Relaxed structures: Fm-3m Pd(100) on P6/mmm SrPd5(10-10)

10 cells of Pd(100) on 3 of SrPd5(10-10), with [011] along [1-210]; the film is strained by −2.2% and −4.4% in the plane and +4.8% along its normal. The learned potential PET-MAD placed the film on the substrate, for up to three pairs of terminations. DFT then relaxed up to 6 Å on each side of the interface, with the rest of the substrate held and the rest of the film rigid, and the same atoms of each slab alone.

The interface (Pd105Sr9), relaxed in r2SCAN+rVV10:
114
Lattice="0 5.3874 0 -13.1712 0 0 0 0 38.4" pbc="T T F"
Pd -10.977 5.386 7.065
Pd -6.586 5.386 7.065
Pd -2.196 5.386 7.065
Sr -13.17 2.695 7.21
Sr -8.779 2.695 7.21
Sr -4.389 2.695 7.21
Pd -8.78 5.387 8.617
Pd -4.39 5.387 8.617
Pd 0.001 5.387 8.617
Pd -10.975 1.347 9.392
Pd -6.585 1.347 9.392
Pd -2.195 1.347 9.392
Pd -10.974 4.037 9.39
Pd -6.583 4.037 9.39
Pd -2.193 4.037 9.39
Pd -8.78 2.694 10.206
Pd -4.39 2.694 10.206
Pd 0.001 2.694 10.206
Sr -13.169 0.002 11.729
Sr -8.778 0.002 11.729
Sr -4.388 0.002 11.729
Pd -10.977 2.692 11.723
Pd -6.587 2.692 11.723
Pd -2.196 2.692 11.723
Pd -8.781 2.694 13.265
Pd -4.39 2.694 13.265
Pd 0 2.694 13.265
Pd -10.976 1.347 14.043
Pd -6.586 1.347 14.043
Pd -2.195 1.347 14.043
Pd -10.976 4.04 14.043
Pd -6.586 4.04 14.043
Pd -2.195 4.04 14.043
Pd -13.167 0.017 14.839
Pd -8.771 0.006 14.791
Pd -4.404 0.014 14.807
Sr -13.166 2.73 16.245
Pd -2.233 0.039 16.342
Sr -4.418 2.726 16.267
Pd -10.92 0.034 16.375
Pd -6.606 0.035 16.413
Sr -8.767 2.713 16.428
Pd 0.001 0.07 17.939
Pd -4.403 0.075 18.128
Pd -11.024 1.432 18.643
Pd -2.177 1.432 18.593
Pd -2.178 4.125 18.611
Pd -6.578 1.435 18.72
Pd -11.02 4.126 18.666
Pd -6.583 4.121 18.736
Pd -8.815 0.106 19.115
Pd -4.348 2.784 19.096
Pd -0.025 2.783 19.098
Pd -8.828 2.804 19.356
Pd -2.357 0.103 20.959
Pd -2.285 2.791 20.959
Pd -10.281 1.489 21.223
Pd -4.863 1.456 21.228
Pd -12.977 4.243 21.21
Pd -10.276 4.209 21.227
Pd -4.859 4.238 21.187
Pd -12.972 1.447 21.253
Pd -7.531 1.48 21.262
Pd -7.534 4.206 21.262
Pd -11.565 2.862 23.249
Pd -11.565 0.164 23.26
Pd -8.917 0.167 23.258
Pd -6.254 0.162 23.27
Pd -3.63 0.183 23.299
Pd -1.025 0.179 23.302
Pd -8.912 2.859 23.257
Pd -6.246 2.86 23.262
Pd -3.624 2.882 23.284
Pd -1.016 2.879 23.306
Pd -12.855 1.525 25.321
Pd -10.226 1.523 25.301
Pd -7.594 1.522 25.302
Pd -4.962 1.526 25.32
Pd -2.325 1.534 25.326
Pd -12.855 4.218 25.323
Pd -10.226 4.215 25.3
Pd -7.595 4.215 25.301
Pd -4.962 4.218 25.322
Pd -2.325 4.228 25.326
Pd -11.544 0.179 27.356
Pd -8.91 0.179 27.356
Pd -6.276 0.179 27.356
Pd -3.642 0.179 27.356
Pd -1.008 0.179 27.356
Pd -11.544 2.872 27.356
Pd -8.91 2.872 27.356
Pd -6.276 2.872 27.356
Pd -3.642 2.872 27.356
Pd -1.008 2.872 27.356
Pd -12.866 1.52 29.389
Pd -10.232 1.52 29.389
Pd -7.598 1.52 29.389
Pd -4.964 1.52 29.389
Pd -2.329 1.52 29.389
Pd -12.866 4.213 29.389
Pd -10.232 4.213 29.389
Pd -7.598 4.213 29.389
Pd -4.964 4.213 29.389
Pd -2.329 4.213 29.389
Pd -11.549 0.174 31.413
Pd -8.915 0.174 31.413
Pd -6.281 0.174 31.413
Pd -3.646 0.174 31.413
Pd -1.012 0.174 31.413
Pd -11.549 2.867 31.413
Pd -8.915 2.867 31.413
Pd -6.281 2.867 31.413
Pd -3.646 2.867 31.413
Pd -1.012 2.867 31.413

The strained slab of Fm-3m Pd(100) alone (Pd60), relaxed in r2SCAN+rVV10:
60
Lattice="0 5.3874 0 -13.1712 0 0 0 0 24" pbc="T T F"
Pd -12.87 1.711 6.92
Pd -10.236 1.711 6.92
Pd -7.602 1.711 6.92
Pd -4.968 1.711 6.92
Pd -2.333 1.711 6.92
Pd -12.87 4.404 6.92
Pd -10.236 4.404 6.92
Pd -7.602 4.404 6.92
Pd -4.968 4.404 6.92
Pd -2.333 4.404 6.92
Pd -11.554 0.364 8.938
Pd -8.919 0.364 8.938
Pd -6.285 0.364 8.938
Pd -3.651 0.364 8.938
Pd -1.017 0.364 8.938
Pd -11.554 3.057 8.938
Pd -8.919 3.057 8.938
Pd -6.285 3.057 8.938
Pd -3.651 3.057 8.938
Pd -1.017 3.057 8.938
Pd -12.871 1.711 10.972
Pd -10.236 1.711 10.972
Pd -7.602 1.711 10.972
Pd -4.968 1.711 10.972
Pd -2.334 1.711 10.972
Pd -12.871 4.404 10.972
Pd -10.236 4.404 10.972
Pd -7.602 4.404 10.972
Pd -4.968 4.404 10.972
Pd -2.334 4.404 10.972
Pd -11.553 0.364 13.011
Pd -8.918 0.364 13.011
Pd -6.284 0.364 13.011
Pd -3.65 0.364 13.011
Pd -1.016 0.364 13.011
Pd -11.553 3.058 13.011
Pd -8.918 3.058 13.011
Pd -6.284 3.058 13.011
Pd -3.65 3.058 13.011
Pd -1.016 3.058 13.011
Pd -12.874 1.705 15.045
Pd -10.24 1.705 15.045
Pd -7.606 1.705 15.045
Pd -4.972 1.705 15.045
Pd -2.337 1.705 15.045
Pd -12.874 4.399 15.045
Pd -10.24 4.399 15.045
Pd -7.606 4.399 15.045
Pd -4.972 4.399 15.045
Pd -2.337 4.399 15.045
Pd -11.557 0.359 17.069
Pd -8.923 0.359 17.069
Pd -6.289 0.359 17.069
Pd -3.654 0.359 17.069
Pd -1.02 0.359 17.069
Pd -11.557 3.053 17.069
Pd -8.923 3.053 17.069
Pd -6.289 3.053 17.069
Pd -3.654 3.053 17.069
Pd -1.02 3.053 17.069

The interface (Pd105Sr9), relaxed in r2SCAN+rVV10:
114
Lattice="0 5.3874 0 -13.1712 0 0 0 0 38.4" pbc="T T F"
Pd -8.78 5.384 6.912
Pd -4.39 5.384 6.912
Pd 0.001 5.384 6.912
Pd -10.974 1.328 7.509
Pd -6.584 1.328 7.509
Pd -2.193 1.328 7.509
Pd -10.973 4.053 7.505
Pd -6.583 4.053 7.505
Pd -2.192 4.053 7.505
Pd -13.169 2.691 8.141
Pd -8.779 2.691 8.141
Pd -4.388 2.691 8.141
Sr -8.786 0 9.831
Sr -4.396 0 9.831
Sr -0.006 0 9.831
Pd -10.976 2.693 9.82
Pd -6.586 2.693 9.82
Pd -2.195 2.693 9.82
Pd -8.78 2.692 11.371
Pd -4.39 2.692 11.371
Pd 0.001 2.692 11.371
Pd -10.976 1.347 12.138
Pd -6.586 1.347 12.138
Pd -2.195 1.347 12.138
Pd -10.976 4.04 12.138
Pd -6.586 4.04 12.138
Pd -2.195 4.04 12.138
Pd -8.781 0 12.916
Pd -4.39 0 12.916
Pd 0 0 12.916
Pd -2.202 0 14.433
Sr -13.147 2.694 14.42
Sr -4.424 2.695 14.447
Pd -10.958 0 14.461
Pd -6.6 0 14.468
Sr -8.774 2.693 14.501
Pd -13.156 0 15.923
Pd -4.417 0.003 15.943
Pd -8.776 5.385 15.983
Pd -2.203 1.351 16.726
Pd -2.205 4.036 16.726
Pd -10.956 1.35 16.822
Pd -6.606 1.349 16.848
Pd -10.957 4.039 16.823
Pd -6.602 4.038 16.848
Pd 0 2.695 17.433
Pd -4.396 2.69 17.515
Pd -8.786 2.697 17.679
Sr -0.091 0.002 18.897
Sr -4.256 5.384 18.928
Sr -8.815 0.003 18.985
Pd -2.154 2.693 19.061
Pd -11.159 2.693 19.236
Pd -6.468 2.694 19.278
Pd -10.218 1.346 21.343
Pd -2.32 1.333 21.29
Pd -10.218 4.038 21.343
Pd -2.32 4.051 21.291
Pd -12.838 1.368 21.368
Pd -7.584 1.356 21.356
Pd -4.975 1.373 21.363
Pd -12.838 3.992 21.359
Pd -7.585 4.032 21.355
Pd -4.975 4.011 21.364
Pd -3.631 5.385 23.349
Pd -11.536 2.687 23.435
Pd -8.906 2.692 23.394
Pd -6.273 2.692 23.444
Pd -3.632 2.691 23.381
Pd -1.008 2.687 23.39
Pd -11.54 5.379 23.389
Pd -8.906 5.386 23.363
Pd -6.27 5.386 23.396
Pd -1.007 5.38 23.354
Pd -12.864 1.336 25.431
Pd -10.223 1.339 25.433
Pd -7.591 1.34 25.436
Pd -4.947 1.339 25.433
Pd -2.321 1.339 25.418
Pd -12.864 4.039 25.432
Pd -10.223 4.04 25.433
Pd -7.591 4.042 25.436
Pd -4.947 4.042 25.433
Pd -2.321 4.039 25.418
Pd -11.542 2.689 27.47
Pd -8.907 2.689 27.47
Pd -6.273 2.689 27.47
Pd -3.639 2.689 27.47
Pd -1.005 2.689 27.47
Pd -11.542 5.382 27.47
Pd -8.907 5.382 27.47
Pd -6.273 5.382 27.47
Pd -3.639 5.382 27.47
Pd -1.005 5.382 27.47
Pd -12.863 1.336 29.503
Pd -10.229 1.336 29.503
Pd -7.595 1.336 29.503
Pd -4.961 1.336 29.503
Pd -2.326 1.336 29.503
Pd -12.863 4.03 29.503
Pd -10.229 4.03 29.503
Pd -7.595 4.03 29.503
Pd -4.961 4.03 29.503
Pd -2.326 4.03 29.503
Pd -11.546 2.684 31.528
Pd -8.912 2.684 31.528
Pd -6.278 2.684 31.528
Pd -3.644 2.684 31.528
Pd -1.009 2.684 31.528
Pd -11.546 5.377 31.528
Pd -8.912 5.377 31.528
Pd -6.278 5.377 31.528
Pd -3.644 5.377 31.528
Pd -1.009 5.377 31.528
